Relaxed structures from a DFT study of Si(nPr)Cl3 adsorbed on amorphous Al2O3 with 7.2 OH per nm²

They can include metastable forms and reference structures, such as a clean host or a free molecule. Learned potentials proposed many of the starting structures, and made any amorphous part.

A slab (Al36C3Cl3H21O61Si), relaxed in r2SCAN+rVV10 with the first 52 atoms held:
125
Lattice="10.3634 0 0 -0.0736 10.699 0 0 0 33" pbc="T T F"
H 0.559 4.656 5
H 9.607 0.713 5.199
H 5.632 10.403 5.731
O 0.467 5.129 5.829
O 9.748 10.666 5.761
H 9.216 6.821 6.071
O 5.081 10.394 6.52
H 5.85 3.325 6.611
H 1.074 0.032 6.696
O 8.667 6.339 6.703
O 9.895 2.857 6.856
O 7.309 9.059 6.923
O 7.394 1.112 7.008
O 5.21 2.731 7.013
O 2.407 3.369 7.13
Al 9.449 4.684 7.081
Al 1.776 5.05 7.104
O 2.843 6.349 7.106
Al 8.641 10.293 7.097
O 1.708 0.529 7.281
Al 1.059 2.227 7.485
Al 5.694 1.061 7.626
O 7.882 4.029 7.639
O 9.609 8.793 7.656
Al 5.698 9.097 7.78
Al 8.473 2.212 7.85
Al 8.071 7.673 7.858
O 3.776 9.044 8.201
Al 3.864 3.176 8.336
O 0.419 4.942 8.326
O 9.387 0.712 8.424
Al 3.141 7.388 8.432
O 4.031 1.361 8.509
O 6.329 7.542 8.528
Al 2.936 10.63 8.5
O 5.972 10.427 8.972
Al 6.879 4.149 9.114
O 0.801 2.328 9.245
O 5.134 4.168 9.174
Al 10.305 8.272 9.16
O 1.593 7.613 9.329
O 9.011 7.104 9.36
O 7.605 2.534 9.503
O 2.728 4.054 9.619
Al 0.226 0.58 9.739
O 4.096 6.629 9.674
Al 0.954 4.024 9.782
O 1.936 10.629 9.955
O 7.274 5.504 10.122
Al 5.875 6.843 10.183
O 9.971 9.604 10.252
Al 4.009 4.947 10.604
Al 8.886 5.934 10.706
Al 5.933 10.134 10.663
O 10.076 4.566 10.974
Al 8.062 1.805 11.082
Al 1.971 7.261 11.071
O 9.807 1.357 11.221
O 6.36 8.423 11.187
O 7.098 0.433 11.511
O 2.479 5.655 11.579
O 5.226 5.963 11.613
O 4.423 10.52 11.566
O 0.272 7.451 11.69
Al 2.545 10.407 11.674
O 4.506 3.56 11.785
Al 10.064 9.147 11.891
O 2.75 8.525 12.027
O 7.589 3.081 12.175
O 2.314 1.422 12.323
O 8.627 5.952 12.515
O 0.879 10.212 12.53
Al 0.409 1.203 12.763
Al 3.472 2.596 12.846
Al 5.996 3.289 12.806
Al 9.72 4.402 12.839
Al 7.05 8.518 12.856
O 8.804 8.644 12.981
Al 5.163 0.155 13.2
Al 2.271 5.348 13.313
Al 5.138 6.125 13.307
O 0.32 2.933 13.376
O 5.015 1.871 13.522
Al 9.958 7.09 13.499
O 0.572 5.577 13.569
H 1.234 3.247 13.738
O 2.658 3.764 13.829
O 6.474 7.15 13.796
Al 2.792 8.334 13.846
O 6.517 9.97 13.791
O 9.323 0.962 13.883
O 6.039 4.708 13.916
O 3.491 6.6 13.884
O 3.688 9.943 14.015
Al 7.639 5.636 14.083
O 8.65 4.159 14.312
O 1.007 8.119 14.26
Al 8.032 0.01 14.61
H 3.13 10.458 14.693
H 0.749 8.899 14.79
Al 9.094 2.528 14.865
O 8.832 6.766 14.944
O 7.462 1.624 15.249
H 8.539 7.599 15.365
Cl 1.647 0.283 15.618
H 3.468 7.147 15.791
O 8.417 9.507 15.777
O 3.201 8.077 15.89
H 6.955 1.775 16.049
O 9.904 2.599 16.364
H 9.148 9.73 16.361
H 0.3 2.032 16.514
H 5.308 10.066 16.475
Si 2.97 8.442 17.512
C 5.277 10.071 17.57
H 3.312 0.14 17.695
H 5.545 1.528 17.747
H 7.095 0.644 17.83
H 5.835 9.185 17.886
Cl 0.988 8.35 17.962
C 3.819 9.982 18.044
C 6.039 0.621 18.109
Cl 3.864 6.823 18.415
H 3.778 9.991 19.14
H 5.995 0.651 19.2

A slab (Al36C3Cl3H21O61Si), relaxed in r2SCAN+rVV10 with the first 52 atoms held:
125
Lattice="10.3634 0 0 -0.0736 10.699 0 0 0 33" pbc="T T F"
H 0.559 4.656 5
H 9.607 0.713 5.199
H 5.632 10.403 5.731
O 0.467 5.129 5.829
O 9.748 10.666 5.761
H 9.216 6.821 6.071
O 5.081 10.394 6.52
H 5.85 3.325 6.611
H 1.074 0.032 6.696
O 8.667 6.339 6.703
O 9.895 2.857 6.856
O 7.309 9.059 6.923
O 7.394 1.112 7.008
O 5.21 2.731 7.013
O 2.407 3.369 7.13
Al 9.449 4.684 7.081
Al 1.776 5.05 7.104
O 2.843 6.349 7.106
Al 8.641 10.293 7.097
O 1.708 0.529 7.281
Al 1.059 2.227 7.485
Al 5.694 1.061 7.626
O 7.882 4.029 7.639
O 9.609 8.793 7.656
Al 5.698 9.097 7.78
Al 8.473 2.212 7.85
Al 8.071 7.673 7.858
O 3.776 9.044 8.201
Al 3.864 3.176 8.336
O 0.419 4.942 8.326
O 9.387 0.712 8.424
Al 3.141 7.388 8.432
O 4.031 1.361 8.509
O 6.329 7.542 8.528
Al 2.936 10.63 8.5
O 5.972 10.427 8.972
Al 6.879 4.149 9.114
O 0.801 2.328 9.245
O 5.134 4.168 9.174
Al 10.305 8.272 9.16
O 1.593 7.613 9.329
O 9.011 7.104 9.36
O 7.605 2.534 9.503
O 2.728 4.054 9.619
Al 0.226 0.58 9.739
O 4.096 6.629 9.674
Al 0.954 4.024 9.782
O 1.936 10.629 9.955
O 7.274 5.504 10.122
Al 5.875 6.843 10.183
O 9.971 9.604 10.252
Al 4.009 4.947 10.604
Al 8.886 5.934 10.706
Al 5.932 10.135 10.663
O 10.073 4.564 10.971
Al 8.059 1.807 11.081
Al 1.971 7.258 11.069
O 9.802 1.355 11.218
O 6.359 8.424 11.188
O 7.092 0.439 11.512
O 2.475 5.651 11.575
O 5.226 5.962 11.614
O 4.423 10.522 11.566
O 0.272 7.447 11.69
Al 2.546 10.405 11.681
O 4.508 3.559 11.782
Al 10.063 9.143 11.89
O 2.753 8.522 12.023
O 7.595 3.086 12.175
O 2.31 1.419 12.332
O 8.624 5.947 12.517
O 0.875 10.21 12.535
Al 0.399 1.2 12.756
Al 3.474 2.596 12.842
Al 5.999 3.293 12.802
Al 9.709 4.395 12.837
Al 7.048 8.517 12.858
O 8.803 8.638 12.978
Al 5.165 0.162 13.2
Al 2.266 5.343 13.308
Al 5.136 6.122 13.308
O 0.315 2.929 13.366
O 5.021 1.877 13.521
Al 9.962 7.085 13.501
O 0.566 5.568 13.567
H 1.229 3.244 13.727
O 2.653 3.758 13.825
O 6.471 7.149 13.798
Al 2.801 8.33 13.842
O 6.516 9.971 13.792
O 9.322 0.959 13.892
O 6.039 4.707 13.917
O 3.486 6.589 13.877
O 3.649 9.976 13.985
Al 7.639 5.636 14.088
O 8.647 4.155 14.321
O 1.022 8.102 14.265
Al 7.959 10.697 14.623
H 3.123 10.461 14.693
H 0.78 8.902 14.785
Al 9.106 2.526 14.874
O 8.833 6.766 14.947
O 7.488 1.607 15.291
H 8.538 7.607 15.357
Cl 1.572 0.102 15.735
H 3.491 7.163 15.814
O 3.29 8.112 15.848
O 8.433 9.474 15.762
H 6.946 1.775 16.063
O 9.979 2.622 16.336
H 9.164 9.705 16.343
H 0.32 1.989 16.493
H 0.801 8.103 17.088
Cl 4.864 10.37 17.123
Si 3.67 8.735 17.363
Cl 4.838 7.214 18.114
C 1.06 8.035 18.149
H 1.379 7.001 18.318
H 1.883 10.036 18.329
C 2.214 9.003 18.454
H 9.373 7.659 18.746
H 9.848 9.361 18.821
C 10.192 8.338 18.992
H 2.552 8.885 19.489
H 0.045 8.237 20.058

A slab (Al36C3Cl3H21O61Si), relaxed in r2SCAN+rVV10 with the first 52 atoms held:
125
Lattice="10.3634 0 0 -0.0736 10.699 0 0 0 33" pbc="T T F"
H 0.559 4.656 5
H 9.607 0.713 5.199
H 5.632 10.403 5.731
O 0.467 5.129 5.829
O 9.748 10.666 5.761
H 9.216 6.821 6.071
O 5.081 10.394 6.52
H 5.85 3.325 6.611
H 1.074 0.032 6.696
O 8.667 6.339 6.703
O 9.895 2.857 6.856
O 7.309 9.059 6.923
O 7.394 1.112 7.008
O 5.21 2.731 7.013
O 2.407 3.369 7.13
Al 9.449 4.684 7.081
Al 1.776 5.05 7.104
O 2.843 6.349 7.106
Al 8.641 10.293 7.097
O 1.708 0.529 7.281
Al 1.059 2.227 7.485
Al 5.694 1.061 7.626
O 7.882 4.029 7.639
O 9.609 8.793 7.656
Al 5.698 9.097 7.78
Al 8.473 2.212 7.85
Al 8.071 7.673 7.858
O 3.776 9.044 8.201
Al 3.864 3.176 8.336
O 0.419 4.942 8.326
O 9.387 0.712 8.424
Al 3.141 7.388 8.432
O 4.031 1.361 8.509
O 6.329 7.542 8.528
Al 2.936 10.63 8.5
O 5.972 10.427 8.972
Al 6.879 4.149 9.114
O 0.801 2.328 9.245
O 5.134 4.168 9.174
Al 10.305 8.272 9.16
O 1.593 7.613 9.329
O 9.011 7.104 9.36
O 7.605 2.534 9.503
O 2.728 4.054 9.619
Al 0.226 0.58 9.739
O 4.096 6.629 9.674
Al 0.954 4.024 9.782
O 1.936 10.629 9.955
O 7.274 5.504 10.122
Al 5.875 6.843 10.183
O 9.971 9.604 10.252
Al 4.009 4.947 10.604
Al 5.886 10.118 10.635
Al 8.892 5.934 10.702
O 10.08 4.579 10.959
Al 8.018 1.807 11.093
Al 1.996 7.286 11.085
O 9.734 1.295 11.211
O 6.365 8.447 11.185
O 4.387 10.56 11.474
O 6.885 0.54 11.581
O 2.48 5.654 11.583
O 5.235 5.968 11.621
O 0.293 7.457 11.695
Al 2.556 10.417 11.686
O 4.49 3.586 11.779
Al 10.107 9.167 11.909
O 2.761 8.543 12.057
O 2.287 1.497 12.233
O 7.601 3.086 12.208
O 8.636 5.947 12.514
O 0.914 10.254 12.53
Al 0.416 1.243 12.735
Al 3.507 2.551 12.795
Al 5.997 3.364 12.783
Al 9.731 4.399 12.836
Al 7.068 8.521 12.857
Al 5.347 0.245 13.014
O 8.816 8.645 12.958
O 0.094 2.886 13.324
Al 2.266 5.437 13.319
Al 5.132 6.168 13.323
O 5.072 1.921 13.492
Al 9.963 7.082 13.474
O 0.571 5.545 13.586
O 6.496 7.162 13.791
O 6.577 9.982 13.78
O 2.822 3.832 13.86
O 6.033 4.737 13.92
O 3.502 6.611 13.882
Al 2.851 8.394 13.936
O 3.81 10.078 13.856
O 9.415 0.793 13.957
Al 7.643 5.663 14.094
O 0.993 8.082 14.192
O 8.626 4.195 14.377
Al 9.138 2.5 14.567
H 2.319 3.419 14.592
Al 7.994 10.631 14.668
H 3.712 10.302 14.797
O 8.85 6.788 14.941
H 0.892 8.332 15.12
O 7.593 1.613 15.254
H 8.544 7.63 15.343
Cl 1.942 1.407 15.427
H 6.761 1.962 15.578
O 3.027 8.642 15.691
O 8.313 9.396 15.84
O 9.937 2.634 16.283
H 3.121 7.88 16.262
H 8.832 9.592 16.62
H 9.315 3.143 16.838
H 0.367 10.321 16.872
Cl 2.32 4.036 17.129
Si 0.96 2.477 17.305
H 2.396 0.644 18.035
C 0.347 10.485 17.956
H 9.762 0.074 18.234
C 1.374 0.942 18.282
H 0.053 8.378 18.424
H 1.742 8.892 18.37
C 0.736 9.195 18.668
Cl 10.115 3.446 18.876
H 1.327 1.182 19.347
H 0.726 9.325 19.751

A slab (Al36C3Cl3H21O61Si), relaxed in r2SCAN+rVV10 with the first 52 atoms held:
125
Lattice="10.3634 0 0 -0.0736 10.699 0 0 0 33" pbc="T T F"
H 0.559 4.656 5
H 9.607 0.713 5.199
H 5.632 10.403 5.731
O 0.467 5.129 5.829
O 9.748 10.666 5.761
H 9.216 6.821 6.071
O 5.081 10.394 6.52
H 5.85 3.325 6.611
H 1.074 0.032 6.696
O 8.667 6.339 6.703
O 9.895 2.857 6.856
O 7.309 9.059 6.923
O 7.394 1.112 7.008
O 5.21 2.731 7.013
O 2.407 3.369 7.13
Al 9.449 4.684 7.081
Al 1.776 5.05 7.104
O 2.843 6.349 7.106
Al 8.641 10.293 7.097
O 1.708 0.529 7.281
Al 1.059 2.227 7.485
Al 5.694 1.061 7.626
O 7.882 4.029 7.639
O 9.609 8.793 7.656
Al 5.698 9.097 7.78
Al 8.473 2.212 7.85
Al 8.071 7.673 7.858
O 3.776 9.044 8.201
Al 3.864 3.176 8.336
O 0.419 4.942 8.326
O 9.387 0.712 8.424
Al 3.141 7.388 8.432
O 4.031 1.361 8.509
O 6.329 7.542 8.528
Al 2.936 10.63 8.5
O 5.972 10.427 8.972
Al 6.879 4.149 9.114
O 0.801 2.328 9.245
O 5.134 4.168 9.174
Al 10.305 8.272 9.16
O 1.593 7.613 9.329
O 9.011 7.104 9.36
O 7.605 2.534 9.503
O 2.728 4.054 9.619
Al 0.226 0.58 9.739
O 4.096 6.629 9.674
Al 0.954 4.024 9.782
O 1.936 10.629 9.955
O 7.274 5.504 10.122
Al 5.875 6.843 10.183
O 9.971 9.604 10.252
Al 4.009 4.947 10.604
Al 5.889 10.122 10.642
Al 8.891 5.935 10.701
O 10.047 4.543 10.947
Al 8.019 1.817 11.086
Al 1.987 7.262 11.082
O 9.745 1.323 11.215
O 6.373 8.45 11.195
O 4.389 10.537 11.496
O 6.887 0.558 11.576
O 2.476 5.646 11.571
O 5.234 5.972 11.623
O 0.263 7.417 11.659
Al 2.554 10.392 11.687
O 4.527 3.56 11.753
Al 10.094 9.119 11.897
O 2.732 8.532 12.056
O 7.65 3.125 12.183
O 2.308 1.423 12.322
O 8.603 5.922 12.512
O 0.879 10.219 12.534
Al 0.401 1.197 12.715
Al 3.497 2.588 12.811
Al 6.02 3.333 12.775
Al 9.654 4.349 12.8
Al 7.063 8.504 12.878
Al 5.347 0.233 13.04
O 8.814 8.613 12.962
O 0.3 2.911 13.329
Al 2.261 5.357 13.319
Al 5.128 6.14 13.33
O 5.074 1.913 13.493
O 0.537 5.497 13.517
Al 9.956 7.029 13.455
H 1.227 3.246 13.655
O 2.646 3.741 13.791
O 6.489 7.143 13.814
O 6.625 9.995 13.787
O 9.416 0.915 13.947
O 6.047 4.709 13.912
O 3.491 6.573 13.872
Al 2.844 8.334 13.926
O 3.89 9.982 13.895
Al 7.64 5.624 14.103
O 0.985 8.025 14.17
O 8.654 4.131 14.352
Al 8.047 10.65 14.665
Al 9.18 2.51 14.874
O 8.859 6.734 14.946
H 3.895 10.037 14.869
H 0.878 8.276 15.097
H 8.573 7.58 15.349
O 7.625 1.56 15.376
O 2.983 8.629 15.687
O 8.468 9.406 15.801
H 5.004 0.884 15.943
H 3.621 3.025 15.875
H 7 1.76 16.074
O 10.189 2.51 16.267
H 3.133 7.883 16.268
H 0.147 3.358 16.578
H 8.991 9.637 16.57
Cl 1.572 5.518 16.721
C 4.818 0.803 17.018
C 3.478 2.942 16.958
H 3.919 0.196 17.149
H 2.532 2.404 17.099
Cl 4.838 5.854 17.099
H 5.651 0.261 17.473
H 5.563 2.78 17.498
C 4.642 2.195 17.616
Si 3.234 4.659 17.567
H 4.475 2.115 18.693
Cl 3 4.719 19.593

A slab (Al36C3Cl3H21O61Si), relaxed in r2SCAN+rVV10 with the first 52 atoms held:
125
Lattice="10.3634 0 0 -0.0736 10.699 0 0 0 33" pbc="T T F"
H 0.559 4.656 5
H 9.607 0.713 5.199
H 5.632 10.403 5.731
O 0.467 5.129 5.829
O 9.748 10.666 5.761
H 9.216 6.821 6.071
O 5.081 10.394 6.52
H 5.85 3.325 6.611
H 1.074 0.032 6.696
O 8.667 6.339 6.703
O 9.895 2.857 6.856
O 7.309 9.059 6.923
O 7.394 1.112 7.008
O 5.21 2.731 7.013
O 2.407 3.369 7.13
Al 9.449 4.684 7.081
Al 1.776 5.05 7.104
O 2.843 6.349 7.106
Al 8.641 10.293 7.097
O 1.708 0.529 7.281
Al 1.059 2.227 7.485
Al 5.694 1.061 7.626
O 7.882 4.029 7.639
O 9.609 8.793 7.656
Al 5.698 9.097 7.78
Al 8.473 2.212 7.85
Al 8.071 7.673 7.858
O 3.776 9.044 8.201
Al 3.864 3.176 8.336
O 0.419 4.942 8.326
O 9.387 0.712 8.424
Al 3.141 7.388 8.432
O 4.031 1.361 8.509
O 6.329 7.542 8.528
Al 2.936 10.63 8.5
O 5.972 10.427 8.972
Al 6.879 4.149 9.114
O 0.801 2.328 9.245
O 5.134 4.168 9.174
Al 10.305 8.272 9.16
O 1.593 7.613 9.329
O 9.011 7.104 9.36
O 7.605 2.534 9.503
O 2.728 4.054 9.619
Al 0.226 0.58 9.739
O 4.096 6.629 9.674
Al 0.954 4.024 9.782
O 1.936 10.629 9.955
O 7.274 5.504 10.122
Al 5.875 6.843 10.183
O 9.971 9.604 10.252
Al 4.009 4.947 10.604
Al 8.886 5.934 10.707
Al 5.932 10.135 10.663
O 10.072 4.564 10.971
Al 8.058 1.807 11.082
Al 1.971 7.258 11.069
O 9.8 1.354 11.217
O 6.359 8.425 11.189
O 7.087 0.442 11.515
O 2.475 5.65 11.574
O 5.226 5.962 11.613
O 4.423 10.523 11.565
O 0.273 7.448 11.69
Al 2.547 10.405 11.682
O 4.508 3.56 11.781
Al 10.064 9.143 11.89
O 2.754 8.521 12.022
O 7.597 3.088 12.175
O 2.309 1.421 12.331
O 8.624 5.947 12.517
O 0.875 10.21 12.535
Al 0.398 1.2 12.754
Al 3.474 2.596 12.841
Al 6 3.294 12.802
Al 9.708 4.396 12.837
Al 7.049 8.517 12.859
O 8.804 8.639 12.978
Al 5.167 0.164 13.197
Al 2.266 5.341 13.308
Al 5.138 6.122 13.307
O 0.314 2.929 13.364
O 5.022 1.878 13.521
Al 9.964 7.085 13.501
O 0.566 5.567 13.566
H 1.228 3.244 13.726
O 2.652 3.757 13.824
O 6.472 7.149 13.798
Al 2.803 8.33 13.841
O 6.515 9.972 13.794
O 9.322 0.959 13.89
O 6.041 4.707 13.916
O 3.487 6.587 13.874
O 3.645 9.981 13.979
Al 7.641 5.637 14.089
O 8.649 4.155 14.322
O 1.025 8.1 14.264
Al 8.033 -0.001 14.624
H 3.12 10.461 14.691
H 0.785 8.897 14.788
Al 9.109 2.527 14.873
O 8.835 6.767 14.947
O 7.491 1.61 15.292
H 8.54 7.607 15.357
Cl 1.567 0.083 15.745
H 3.507 7.16 15.79
O 3.305 8.109 15.836
O 8.436 9.477 15.763
H 6.952 1.779 16.066
O 9.989 2.622 16.331
H 9.178 9.705 16.331
H 0.324 1.982 16.49
H 0.832 8.037 17.072
Cl 4.855 10.376 17.12
Si 3.685 8.724 17.353
Cl 4.878 7.216 18.09
C 1.097 7.958 18.13
H 1.447 6.931 18.281
H 1.867 9.978 18.328
C 2.224 8.954 18.447
H 9.426 7.511 18.728
H 9.849 9.225 18.828
C 10.224 8.21 18.982
H 2.563 8.836 19.482
H 0.084 8.099 20.045

A slab (Al36C3Cl3H21O61Si), relaxed in r2SCAN+rVV10 with the first 52 atoms held:
125
Lattice="10.3634 0 0 -0.0736 10.699 0 0 0 33" pbc="T T F"
H 0.559 4.656 5
H 9.607 0.713 5.199
H 5.632 10.403 5.731
O 0.467 5.129 5.829
O 9.748 10.666 5.761
H 9.216 6.821 6.071
O 5.081 10.394 6.52
H 5.85 3.325 6.611
H 1.074 0.032 6.696
O 8.667 6.339 6.703
O 9.895 2.857 6.856
O 7.309 9.059 6.923
O 7.394 1.112 7.008
O 5.21 2.731 7.013
O 2.407 3.369 7.13
Al 9.449 4.684 7.081
Al 1.776 5.05 7.104
O 2.843 6.349 7.106
Al 8.641 10.293 7.097
O 1.708 0.529 7.281
Al 1.059 2.227 7.485
Al 5.694 1.061 7.626
O 7.882 4.029 7.639
O 9.609 8.793 7.656
Al 5.698 9.097 7.78
Al 8.473 2.212 7.85
Al 8.071 7.673 7.858
O 3.776 9.044 8.201
Al 3.864 3.176 8.336
O 0.419 4.942 8.326
O 9.387 0.712 8.424
Al 3.141 7.388 8.432
O 4.031 1.361 8.509
O 6.329 7.542 8.528
Al 2.936 10.63 8.5
O 5.972 10.427 8.972
Al 6.879 4.149 9.114
O 0.801 2.328 9.245
O 5.134 4.168 9.174
Al 10.305 8.272 9.16
O 1.593 7.613 9.329
O 9.011 7.104 9.36
O 7.605 2.534 9.503
O 2.728 4.054 9.619
Al 0.226 0.58 9.739
O 4.096 6.629 9.674
Al 0.954 4.024 9.782
O 1.936 10.629 9.955
O 7.274 5.504 10.122
Al 5.875 6.843 10.183
O 9.971 9.604 10.252
Al 4.009 4.947 10.604
Al 5.901 10.118 10.641
Al 8.888 5.927 10.701
O 10.063 4.556 10.955
Al 8.02 1.818 11.088
Al 1.993 7.266 11.079
O 9.748 1.327 11.208
O 6.39 8.443 11.185
O 4.396 10.521 11.499
O 6.905 0.547 11.568
O 2.484 5.654 11.578
O 5.231 5.979 11.623
O 0.286 7.444 11.688
Al 2.555 10.414 11.687
O 4.518 3.57 11.764
Al 10.098 9.141 11.898
O 2.739 8.541 12.048
O 7.632 3.126 12.173
O 2.317 1.434 12.321
O 8.626 5.936 12.513
O 0.88 10.238 12.544
Al 0.389 1.22 12.718
Al 3.5 2.595 12.835
Al 6.015 3.328 12.775
Al 9.692 4.371 12.821
Al 7.077 8.498 12.866
Al 5.336 0.222 13.043
O 8.832 8.637 12.983
O 0.33 2.932 13.314
Al 2.28 5.361 13.327
Al 5.144 6.137 13.33
O 5.072 1.9 13.479
O 0.564 5.538 13.539
Al 9.979 7.058 13.472
H 1.258 3.255 13.648
O 2.656 3.755 13.806
O 6.503 7.142 13.801
O 6.602 9.973 13.764
O 9.371 0.946 13.915
O 6.058 4.711 13.906
O 3.5 6.61 13.867
Al 2.865 8.351 13.884
O 3.806 9.968 13.92
Al 7.652 5.629 14.098
O 1.038 8.097 14.235
O 8.66 4.132 14.342
Al 8.03 10.638 14.643
H 3.905 10.336 14.845
Al 9.102 2.5 14.907
O 8.872 6.744 14.938
H 0.728 8.557 15.026
H 8.59 7.592 15.345
O 7.574 1.514 15.383
O 8.593 9.391 15.726
O 3.179 8.364 15.84
H 6.828 1.65 15.975
H 3.687 9.217 16.201
O 10.089 2.454 16.302
H 0.383 3.119 16.498
Cl 1.689 5.899 16.645
Cl 4.64 0.02 16.669
H 8.553 9.571 16.667
Cl 4.986 6.177 16.912
Si 3.216 7.198 17.027
H 1.807 9.667 17.937
H 0.871 8.31 18.552
C 3.015 8.025 18.656
C 1.766 8.916 18.732
H 3.915 8.63 18.821
H 2.998 7.26 19.439
C 1.652 9.621 20.076
H 0.763 10.252 20.116
H 2.522 10.257 20.249
H 1.594 8.9 20.894
